Relaxed structures: Fm-3m KF(100) on P4/nmm LaOCl(001)

5 cells of KF(100) on 4 of LaOCl(001), with [031] along [100]; the film is strained by −1.7% and −1.7% in the plane and +0.9% along its normal. The learned potential PET-MAD placed the film on the substrate, for up to three pairs of terminations. DFT then relaxed up to 6 Å on each side of the interface, with the rest of the substrate held and the rest of the film rigid, and the same atoms of each slab alone.

The interface (24 Cl, 35 F, 35 K, 24 La and 24 O atoms), relaxed in r2SCAN+rVV10:
142
Lattice="8.1982 0 0 0 8.1982 0 0 0 51.2" pbc="T T F"
Cl 2.048 0.003 6.587
Cl 6.147 0.003 6.587
Cl 2.048 4.102 6.587
Cl 6.147 4.102 6.587
La 0.003 2.049 8
La 4.102 2.049 8
La 0.003 6.148 8
La 4.102 6.148 8
O 0.005 0.001 9.215
O 4.105 0.001 9.215
O 2.054 2.05 9.212
O 6.153 2.05 9.212
O 0.005 4.1 9.215
O 4.105 4.1 9.215
O 2.054 6.149 9.212
O 6.153 6.149 9.212
La 2.052 0.002 10.422
La 6.151 0.002 10.422
La 2.052 4.101 10.422
La 6.151 4.101 10.422
Cl 0 2.05 11.775
Cl 4.099 2.05 11.775
Cl 0 6.149 11.775
Cl 4.099 6.149 11.775
Cl 2.05 0 13.578
Cl 6.149 0 13.578
Cl 2.05 4.099 13.578
Cl 6.149 4.099 13.578
La 0 2.05 14.909
La 4.099 2.05 14.909
La 0 6.149 14.909
La 4.099 6.149 14.909
O 0 0 16.121
O 4.099 0 16.121
O 2.05 2.05 16.121
O 6.149 2.05 16.121
O 0 4.099 16.121
O 4.099 4.099 16.121
O 2.05 6.149 16.121
O 6.149 6.149 16.121
La 2.05 0 17.333
La 6.149 0 17.333
La 2.05 4.099 17.333
La 6.149 4.099 17.333
Cl 0 2.05 18.664
Cl 4.099 2.05 18.664
Cl 0 6.149 18.664
Cl 4.099 6.149 18.664
Cl 2.05 0 20.467
Cl 6.149 0 20.467
Cl 2.05 4.099 20.467
Cl 6.149 4.099 20.467
La 0.003 2.05 21.804
La 4.099 2.053 21.803
La 0.002 6.146 21.808
La 4.096 6.147 21.804
O 4.1 0.001 23.007
O 2.052 2.05 23.014
O 6.152 2.051 23.01
O 0.001 4.096 23.017
O 4.097 4.102 23.017
O 2.048 6.146 23.02
O 6.146 6.148 23.013
O 0.002 8.196 23.015
La 6.151 0.005 24.219
La 2.046 4.092 24.242
La 6.145 4.103 24.229
La 2.057 8.195 24.226
Cl 0.017 2.038 25.614
Cl 4.116 2.05 25.575
Cl 8.174 6.12 25.616
Cl 4.086 6.173 25.614
F 1.871 3.343 28.544
F 3.468 0.032 28.64
K 7.621 4.128 28.627
F 5.171 4.912 28.645
K 2.691 5.786 28.64
K 1.011 0.874 28.654
F 6.745 1.643 28.675
K 4.312 2.478 28.686
K 5.944 7.375 28.663
F 0.227 6.61 28.784
K 3.487 0.029 31.299
F 1.04 0.873 31.291
K 6.77 1.664 31.305
F 4.307 2.489 31.31
K 1.861 3.323 31.278
F 7.607 4.121 31.279
K 5.151 4.941 31.302
F 2.693 5.765 31.287
K 0.222 6.596 31.34
F 5.944 7.404 31.293
F 3.501 0.034 33.959
K 1.041 0.853 33.959
F 6.78 1.673 33.959
K 4.321 2.493 33.959
F 1.861 3.313 33.959
K 7.6 4.133 33.959
F 5.141 4.953 33.959
K 2.681 5.772 33.959
F 0.222 6.592 33.959
K 5.96 7.412 33.959
K 3.501 0.034 36.62
F 1.041 0.853 36.62
K 6.78 1.673 36.62
F 4.321 2.493 36.62
K 1.861 3.313 36.62
F 7.6 4.133 36.62
K 5.141 4.953 36.62
F 2.681 5.772 36.62
K 0.222 6.592 36.62
F 5.96 7.412 36.62
F 3.501 0.034 39.281
K 1.041 0.853 39.281
F 6.78 1.673 39.281
K 4.321 2.493 39.281
F 1.861 3.313 39.281
K 7.6 4.133 39.281
F 5.141 4.953 39.281
K 2.681 5.772 39.281
F 0.222 6.592 39.281
K 5.96 7.412 39.281
K 3.51 0.041 41.943
K 6.789 1.681 41.943
K 1.87 3.321 41.943
K 5.149 4.96 41.943
K 0.23 6.6 41.943
F 1.045 0.86 41.953
F 4.325 2.499 41.953
F 7.604 4.139 41.953
F 2.685 5.779 41.953
F 5.964 7.418 41.953
F 3.499 0.034 44.585
K 1.041 0.854 44.607
F 6.779 1.673 44.585
K 4.321 2.494 44.607
F 1.86 3.313 44.585
K 7.6 4.133 44.607
F 5.139 4.953 44.585
K 2.681 5.773 44.607
F 0.22 6.593 44.585
K 5.96 7.413 44.607

The strained slab of Fm-3m KF(100) alone (35 F and 35 K atoms), relaxed in r2SCAN+rVV10:
70
Lattice="8.1982 0 0 0 8.1982 0 0 0 30.24" pbc="T T F"
K 1.046 0.858 7.128
K 4.326 2.499 7.135
K 7.605 4.136 7.14
K 2.681 5.782 7.127
K 5.964 7.413 7.133
F 3.503 0.039 7.154
F 6.78 1.675 7.156
F 1.866 3.319 7.155
F 5.147 4.953 7.16
F 0.224 6.597 7.152
K 3.503 0.04 9.806
F 1.038 0.859 9.793
K 6.78 1.679 9.807
F 4.319 2.499 9.797
K 1.863 3.319 9.806
F 7.601 4.141 9.796
K 5.143 4.957 9.806
F 2.68 5.779 9.793
K 0.223 6.598 9.807
F 5.958 7.418 9.798
F 3.503 0.036 12.465
K 1.044 0.856 12.465
F 6.783 1.675 12.465
K 4.323 2.495 12.465
F 1.864 3.315 12.465
K 7.602 4.135 12.465
F 5.143 4.955 12.465
K 2.683 5.774 12.465
F 0.224 6.594 12.465
K 5.963 7.414 12.465
K 3.503 0.036 15.126
F 1.044 0.856 15.126
K 6.783 1.675 15.126
F 4.323 2.495 15.126
K 1.864 3.315 15.126
F 7.602 4.135 15.126
K 5.143 4.955 15.126
F 2.683 5.774 15.126
K 0.224 6.594 15.126
F 5.963 7.414 15.126
F 3.503 0.036 17.787
K 1.044 0.856 17.787
F 6.783 1.675 17.787
K 4.323 2.495 17.787
F 1.864 3.315 17.787
K 7.602 4.135 17.787
F 5.143 4.955 17.787
K 2.683 5.774 17.787
F 0.224 6.594 17.787
K 5.963 7.414 17.787
K 3.512 0.043 20.449
K 6.791 1.683 20.449
K 1.872 3.323 20.449
K 5.152 4.962 20.449
K 0.233 6.602 20.449
F 1.048 0.862 20.459
F 4.327 2.502 20.459
F 7.606 4.141 20.459
F 2.687 5.781 20.459
F 5.967 7.42 20.459
F 3.502 0.036 23.09
K 1.044 0.856 23.113
F 6.781 1.676 23.09
K 4.323 2.496 23.113
F 1.862 3.315 23.09
K 7.602 4.135 23.113
F 5.141 4.955 23.09
K 2.683 5.775 23.113
F 0.223 6.595 23.09
K 5.963 7.415 23.113
